Relaxed surfaces of WSi (P4/nmm)

Miller indices refer to the conventional cell with roughly a = 3.2 Å, c = 5.7 Å. A slab's termination, or an adsorbate's site, needn't be the most stable one. Unless it was free, the lattice is the bulk crystal's, which may come from another functional.

A (110) slab (16 Si and 16 W atoms), relaxed in HSE06+D4 with the first 16 atoms held:
32
Lattice="4.4804 5.5761 0 -4.4804 5.5761 0 0 0 21.4606" pbc="T T F"
Si 0 3.54 6.001
Si -2.24 7.613 6.001
Si 2.24 7.613 6.001
Si 0 9.116 6.001
W 0 0.745 6.234
W -2.24 4.831 6.234
W 2.24 4.831 6.234
W 0 6.321 6.234
Si 0 2.138 8.319
Si -2.24 3.438 8.319
Si 2.24 3.438 8.319
Si 0 7.715 8.319
W 0 4.739 8.396
W -2.24 6.413 8.396
W 2.24 6.413 8.396
W 0 10.315 8.396
W 0 0.838 10.533
W -2.24 4.738 10.533
W 2.24 4.738 10.533
W 0 6.414 10.533
Si 0 3.435 10.615
Si -2.24 7.718 10.615
Si 2.24 7.718 10.615
Si 0 9.011 10.615
W 0 4.836 12.672
W -2.24 6.316 12.672
W 2.24 6.316 12.672
W 0 10.412 12.672
Si 0 2.017 12.914
Si -2.24 3.559 12.914
Si 2.24 3.559 12.914
Si 0 7.594 12.914

A (110) slab with O added as an adsorbate (1 O, 16 Si and 16 W atoms), relaxed in HSE06+D4 with the first 16 atoms held:
33
Lattice="4.4804 5.5761 0 -4.4804 5.5761 0 0 0 21.4606" pbc="T T F"
Si 0 3.54 6.001
Si -2.24 7.613 6.001
Si 2.24 7.613 6.001
Si 0 9.116 6.001
W 0 0.745 6.234
W -2.24 4.831 6.234
W 2.24 4.831 6.234
W 0 6.321 6.234
Si 0 2.138 8.319
Si -2.24 3.438 8.319
Si 2.24 3.438 8.319
Si 0 7.715 8.319
W 0 4.739 8.396
W -2.24 6.413 8.396
W 2.24 6.413 8.396
W 0 10.315 8.396
W -2.228 4.736 10.531
W 2.242 4.732 10.529
W 0.003 6.426 10.532
W 0.006 0.846 10.56
Si 0.005 3.443 10.605
Si -2.239 7.717 10.609
Si 2.242 7.721 10.597
Si 0.008 9.029 10.606
W 2.172 6.326 12.645
W -0.049 4.8 12.688
W -2.226 6.364 12.681
W 0.013 10.437 12.694
Si -2.282 3.522 12.885
Si 2.274 3.62 12.895
Si 0.002 7.637 12.873
Si -0.204 2.086 12.995
O 0.723 0.992 13.975
